Relaxed structures: P-3m1 PtSe2(0001) on C2/m Pt3Si(11-1)

9 cells of PtSe2(0001) on 4 of Pt3Si(11-1), with [2-1-10] along [1-10]; the film is strained by +0.6% and −2.1% in the plane and +1.3% along its normal. The learned potential PET-MAD placed the film on the substrate, for up to three pairs of terminations. DFT then relaxed up to 6 Å on each side of the interface, with the rest of the substrate held and the rest of the film rigid, and the same atoms of each slab alone.

The interface (99 Pt, 54 Se and 24 Si atoms), relaxed in r2SCAN+rVV10:
177
Lattice="10.9789 0 0 5.3688 9.7327 0 0 0 40.32" pbc="T T F"
Pt 2.304 0.436 6.56
Pt 7.793 0.436 6.56
Pt 4.988 5.303 6.56
Pt 10.478 5.303 6.56
Si 6.675 2.482 6.826
Si 12.165 2.482 6.826
Pt 7.788 4.627 6.78
Pt 13.278 4.627 6.78
Si 9.36 7.348 6.826
Si 14.849 7.348 6.826
Pt 10.473 9.493 6.78
Pt 15.962 9.493 6.78
Pt 4.259 2.485 7.016
Pt 9.748 2.485 7.016
Pt 6.943 7.351 7.016
Pt 12.432 7.351 7.016
Si 3.747 4.311 8.628
Si 9.237 4.311 8.628
Si 6.432 9.178 8.628
Si 11.921 9.178 8.628
Pt 6.086 3.842 8.793
Pt 11.575 3.842 8.793
Pt 8.77 8.709 8.793
Pt 14.26 8.709 8.793
Pt 2.306 1.595 8.963
Pt 7.796 1.595 8.963
Pt 4.991 6.461 8.963
Pt 10.48 6.461 8.963
Pt 5.016 1.266 9.466
Pt 10.505 1.266 9.466
Pt 7.7 6.133 9.466
Pt 13.189 6.133 9.466
Pt 2.727 3.638 10.708
Pt 8.216 3.638 10.708
Pt 5.411 8.504 10.708
Pt 10.901 8.504 10.708
Pt 5.386 3.337 11.325
Pt 10.876 3.337 11.325
Pt 8.071 8.203 11.325
Pt 13.56 8.203 11.325
Si 3.914 0.581 11.402
Si 9.404 0.581 11.402
Si 6.599 5.447 11.402
Si 12.088 5.447 11.402
Pt 1.542 1.043 11.517
Pt 7.031 1.043 11.517
Pt 4.226 5.91 11.517
Pt 9.715 5.91 11.517
Pt 3.599 2.229 13.146
Pt 9.088 2.229 13.146
Pt 6.283 7.096 13.146
Pt 11.773 7.096 13.146
Si 6.715 2.692 13.26
Si 12.205 2.692 13.26
Pt 7.904 4.789 13.337
Pt 13.424 4.8 13.291
Si 9.4 7.558 13.26
Si 14.889 7.558 13.26
Pt 10.611 9.665 13.299
Pt 16.105 9.665 13.289
Pt 10.584 4.501 13.928
Pt 7.776 9.351 13.947
Pt 13.264 9.355 13.938
Pt 5.099 4.507 13.962
Pt 5.596 2.001 15.188
Pt 11.098 1.985 15.166
Pt 8.316 6.823 15.209
Pt 13.828 6.807 15.235
Pt 2.852 1.678 15.684
Pt 8.316 1.676 15.687
Pt 11.027 6.522 15.694
Pt 12.786 4.26 15.835
Pt 5.544 6.468 15.801
Pt 15.403 9.045 15.791
Pt 9.909 9.091 15.825
Si 9.539 3.834 15.94
Pt 7.196 4.243 15.966
Si 6.797 8.597 16.002
Si 12.268 8.641 15.976
Si 4.134 3.855 16.066
Pt 0.862 0.718 17.518
Si 9.46 0.733 17.621
Pt 6.361 0.754 17.559
Pt 9.061 5.613 17.64
Si 3.96 0.797 17.662
Si 12.066 5.601 17.703
Pt 10.996 3.465 17.768
Pt 3.487 5.586 17.904
Si 6.656 5.618 17.945
Pt 8.258 8.389 17.945
Pt 13.724 8.358 17.881
Pt 5.498 3.447 17.998
Pt 2.691 2.704 18.177
Pt 8.356 2.7 18.194
Pt 5.526 7.702 18.175
Pt 11.041 7.659 18.159
Se 12.451 8.71 20.264
Se 1.668 2.36 20.421
Se 5.226 8.722 20.445
Se 8.82 8.739 20.429
Se 8.866 2.406 20.531
Se 5.306 2.456 20.451
Se 3.405 5.587 20.477
Se 10.673 5.596 20.477
Se 7.041 5.556 20.61
Pt 1.668 0.161 21.737
Pt 5.297 0.195 21.697
Pt 8.939 0.181 21.705
Pt 3.433 3.439 21.816
Pt 10.755 3.454 21.792
Pt 12.52 6.669 21.788
Pt 7.084 3.439 21.906
Pt 5.209 6.673 21.868
Pt 8.877 6.675 21.859
Se 10.8 1.26 23.048
Se 7.11 1.223 23.065
Se 3.482 1.27 23.06
Se 12.569 4.528 23.113
Se 7.041 7.809 23.146
Se 10.721 7.825 23.069
Se 14.324 7.822 23.072
Se 5.221 4.526 23.198
Se 8.954 4.531 23.184
Se 1.662 2.424 25.803
Se 5.322 2.424 25.803
Se 8.982 2.424 25.803
Se 3.452 5.668 25.803
Se 7.112 5.668 25.803
Se 10.771 5.668 25.803
Se 5.242 8.912 25.803
Se 8.901 8.912 25.803
Se 12.561 8.912 25.803
Pt 1.696 0.275 27.123
Pt 5.356 0.275 27.123
Pt 9.015 0.275 27.123
Pt 3.486 3.519 27.123
Pt 7.145 3.519 27.123
Pt 10.805 3.519 27.123
Pt 5.275 6.763 27.123
Pt 8.935 6.763 27.123
Pt 12.594 6.763 27.123
Se 3.519 1.37 28.443
Se 7.179 1.37 28.443
Se 10.838 1.37 28.443
Se 5.309 4.614 28.443
Se 8.969 4.614 28.443
Se 12.628 4.614 28.443
Se 7.099 7.858 28.443
Se 10.758 7.858 28.443
Se 14.418 7.858 28.443
Se 1.705 2.497 31.169
Se 5.365 2.497 31.169
Se 9.025 2.497 31.169
Se 3.495 5.741 31.169
Se 7.154 5.741 31.169
Se 10.814 5.741 31.169
Se 5.285 8.985 31.169
Se 8.944 8.985 31.169
Se 12.604 8.985 31.169
Pt 1.741 0.349 32.472
Pt 5.4 0.349 32.472
Pt 9.06 0.349 32.472
Pt 3.53 3.593 32.472
Pt 7.19 3.593 32.472
Pt 10.849 3.593 32.472
Pt 5.32 6.837 32.472
Pt 8.979 6.837 32.472
Pt 12.639 6.837 32.472
Se 3.564 1.446 33.8
Se 7.224 1.446 33.8
Se 10.883 1.446 33.8
Se 5.354 4.69 33.8
Se 9.013 4.69 33.8
Se 12.673 4.69 33.8
Se 7.143 7.934 33.8
Se 10.803 7.934 33.8
Se 14.462 7.934 33.8

The strained slab of P-3m1 PtSe2(0001) alone (27 Pt and 54 Se atoms), relaxed in r2SCAN+rVV10:
81
Lattice="10.9789 0 0 5.3688 9.7327 0 0 0 26.88" pbc="T T F"
Se 1.605 2.316 6.768
Se 5.264 2.315 6.77
Se 8.924 2.316 6.769
Se 3.394 5.56 6.768
Se 7.055 5.559 6.768
Se 10.714 5.56 6.769
Se 5.184 8.804 6.77
Se 8.843 8.803 6.77
Se 12.503 8.803 6.769
Pt 1.639 0.169 8.093
Pt 5.299 0.168 8.093
Pt 8.958 0.168 8.093
Pt 3.429 3.413 8.093
Pt 7.089 3.412 8.094
Pt 10.748 3.413 8.093
Pt 5.219 6.657 8.093
Pt 8.878 6.656 8.094
Pt 12.537 6.656 8.093
Se 3.464 1.266 9.396
Se 7.123 1.266 9.396
Se 10.783 1.266 9.396
Se 5.254 4.51 9.396
Se 8.913 4.51 9.396
Se 12.572 4.51 9.396
Se 7.044 7.755 9.396
Se 10.703 7.754 9.396
Se 14.363 7.754 9.395
Se 1.645 2.403 12.115
Se 5.304 2.403 12.115
Se 8.964 2.403 12.115
Se 3.434 5.647 12.115
Se 7.094 5.647 12.115
Se 10.754 5.647 12.115
Se 5.224 8.892 12.115
Se 8.884 8.892 12.115
Se 12.543 8.892 12.115
Pt 1.679 0.254 13.434
Pt 5.338 0.254 13.434
Pt 8.998 0.254 13.434
Pt 3.468 3.498 13.434
Pt 7.128 3.498 13.434
Pt 10.787 3.498 13.434
Pt 5.258 6.742 13.434
Pt 8.917 6.742 13.434
Pt 12.577 6.742 13.434
Se 3.502 1.349 14.754
Se 7.161 1.349 14.754
Se 10.821 1.349 14.754
Se 5.291 4.593 14.754
Se 8.951 4.593 14.754
Se 12.611 4.593 14.754
Se 7.081 7.838 14.754
Se 10.741 7.838 14.754
Se 14.4 7.838 14.754
Se 1.688 2.476 17.481
Se 5.347 2.476 17.481
Se 9.007 2.476 17.481
Se 3.477 5.72 17.481
Se 7.137 5.72 17.481
Se 10.797 5.72 17.481
Se 5.267 8.965 17.481
Se 8.927 8.965 17.481
Se 12.586 8.965 17.481
Pt 1.723 0.328 18.784
Pt 5.383 0.328 18.784
Pt 9.042 0.328 18.784
Pt 3.513 3.572 18.784
Pt 7.172 3.572 18.784
Pt 10.832 3.572 18.784
Pt 5.302 6.817 18.784
Pt 8.962 6.817 18.784
Pt 12.621 6.817 18.784
Se 3.546 1.425 20.112
Se 7.206 1.425 20.112
Se 10.866 1.425 20.112
Se 5.336 4.669 20.112
Se 8.996 4.669 20.112
Se 12.655 4.669 20.112
Se 7.126 7.913 20.112
Se 10.785 7.913 20.112
Se 14.445 7.913 20.112

The interface (99 Pt, 54 Se and 24 Si atoms), relaxed in r2SCAN+rVV10:
177
Lattice="10.9789 0 0 5.3688 9.7327 0 0 0 40.32" pbc="T T F"
Pt 0.743 0.55 6.596
Pt 6.232 0.55 6.596
Pt 3.427 5.416 6.596
Pt 8.917 5.416 6.596
Si 3.998 1.022 6.73
Si 9.487 1.022 6.73
Si 6.682 5.888 6.73
Si 12.172 5.888 6.73
Pt 5.319 3.171 6.919
Pt 10.809 3.171 6.919
Pt 8.004 8.038 6.919
Pt 13.493 8.038 6.919
Pt 2.534 2.888 7.069
Pt 8.023 2.888 7.069
Pt 5.218 7.754 7.069
Pt 10.708 7.754 7.069
Pt 2.672 0.453 8.595
Pt 8.162 0.453 8.595
Pt 5.357 5.32 8.595
Pt 10.846 5.32 8.595
Si 6.566 2.346 8.917
Si 12.055 2.346 8.917
Si 9.25 7.213 8.917
Si 14.739 7.213 8.917
Pt 5.412 0.145 9.15
Pt 10.901 0.145 9.15
Pt 8.096 5.011 9.15
Pt 13.586 5.011 9.15
Pt 4.169 2.687 9.412
Pt 9.658 2.687 9.412
Pt 6.853 7.553 9.412
Pt 12.343 7.553 9.412
Pt 6.249 3.845 10.854
Pt 11.739 3.845 10.854
Pt 8.934 8.712 10.854
Pt 14.423 8.712 10.854
Pt 2.315 1.568 11.106
Pt 7.804 1.568 11.106
Si 3.87 4.335 11.103
Si 9.359 4.335 11.103
Pt 4.999 6.434 11.106
Pt 10.489 6.434 11.106
Si 6.554 9.202 11.103
Si 12.044 9.202 11.103
Pt 5.026 1.307 11.675
Pt 10.515 1.307 11.675
Pt 7.71 6.173 11.675
Pt 13.199 6.173 11.675
Pt 2.685 3.602 12.96
Pt 8.174 3.602 12.96
Pt 5.369 8.469 12.96
Pt 10.858 8.469 12.96
Pt 10.826 3.34 13.396
Pt 13.593 8.235 13.437
Si 3.83 0.586 13.534
Pt 5.403 3.331 13.451
Si 12.01 5.377 13.486
Si 9.468 0.588 13.63
Si 6.585 5.472 13.597
Pt 8.048 8.242 13.611
Pt 7.036 1.039 13.674
Pt 4.224 5.921 13.709
Pt 9.666 5.986 13.716
Pt 1.478 1.153 13.832
Pt 11.873 7.053 15.161
Pt 3.655 2.181 15.315
Pt 9.075 2.277 15.359
Si 6.725 2.63 15.426
Pt 6.207 7.104 15.422
Si 14.86 7.607 15.434
Pt 13.458 4.681 15.497
Pt 7.944 4.855 15.497
Pt 10.561 9.596 15.513
Si 9.346 7.498 15.626
Pt 10.751 0.016 15.664
Pt 10.752 4.404 15.859
Si 1.337 2.414 15.962
Pt 5.254 4.454 15.952
Pt 13.344 9.475 15.954
Pt 7.798 9.476 16.408
Pt 13.681 6.779 17.298
Pt 5.643 2.011 17.355
Pt 8.026 6.868 17.546
Si 11.997 8.477 17.518
Si 9.562 3.54 17.634
Pt 10.654 6.556 17.578
Si 3.64 4.39 17.68
Pt 8.236 1.622 17.956
Pt 11.142 1.776 17.957
Pt 2.987 2.082 18.008
Pt 5.332 6.209 18.021
Si 6.373 8.5 18.02
Pt 7.41 4.294 18.118
Pt 12.286 4.456 18.136
Pt 15.096 9.014 18.11
Pt 9.978 9.296 18.158
Se 7.087 2.146 20.236
Se 8.673 5.396 20.307
Se 12.398 5.317 20.422
Se 5.14 5.485 20.391
Se 14.302 8.677 20.439
Se 3.289 2.143 20.461
Se 10.703 2.102 20.504
Se 6.901 8.686 20.531
Se 10.496 8.717 20.46
Pt 7.026 0.035 21.704
Pt 5.161 3.275 21.673
Pt 8.808 3.263 21.708
Pt 10.562 6.486 21.694
Pt 14.269 6.496 21.709
Pt 3.37 0.035 21.836
Pt 12.47 3.254 21.817
Pt 6.935 6.508 21.771
Pt 10.683 0.007 21.856
Se 5.232 1.163 23.036
Se 6.975 4.341 22.998
Se 3.348 4.377 23.049
Se 10.591 4.382 23.045
Se 12.423 7.601 23.021
Se 8.811 1.132 23.07
Se 5.074 7.562 23.113
Se 8.793 7.569 23.079
Se 1.534 1.127 23.173
Se 3.378 2.251 25.767
Se 7.037 2.251 25.767
Se 10.697 2.251 25.767
Se 5.167 5.495 25.767
Se 8.827 5.495 25.767
Se 12.487 5.495 25.767
Se 6.957 8.739 25.767
Se 10.617 8.739 25.767
Se 14.276 8.739 25.767
Pt 3.411 0.101 27.087
Pt 7.071 0.101 27.087
Pt 10.731 0.101 27.087
Pt 5.201 3.346 27.087
Pt 8.861 3.346 27.087
Pt 12.52 3.346 27.087
Pt 6.991 6.59 27.087
Pt 10.65 6.59 27.087
Pt 14.31 6.59 27.087
Se 1.575 1.196 28.406
Se 5.235 1.196 28.406
Se 8.894 1.196 28.406
Se 3.365 4.441 28.406
Se 7.024 4.441 28.406
Se 10.684 4.441 28.406
Se 5.154 7.685 28.406
Se 8.814 7.685 28.406
Se 12.473 7.685 28.406
Se 3.421 2.324 31.133
Se 7.08 2.324 31.133
Se 10.74 2.324 31.133
Se 5.21 5.568 31.133
Se 8.87 5.568 31.133
Se 12.53 5.568 31.133
Se 7 8.812 31.133
Se 10.66 8.812 31.133
Se 14.319 8.812 31.133
Pt 3.456 0.175 32.436
Pt 7.116 0.175 32.436
Pt 10.775 0.175 32.436
Pt 5.245 3.42 32.436
Pt 8.905 3.42 32.436
Pt 12.565 3.42 32.436
Pt 7.035 6.664 32.436
Pt 10.695 6.664 32.436
Pt 14.354 6.664 32.436
Se 1.62 1.272 33.764
Se 5.279 1.272 33.764
Se 8.939 1.272 33.764
Se 3.409 4.517 33.764
Se 7.069 4.517 33.764
Se 10.729 4.517 33.764
Se 5.199 7.761 33.764
Se 8.858 7.761 33.764
Se 12.518 7.761 33.764
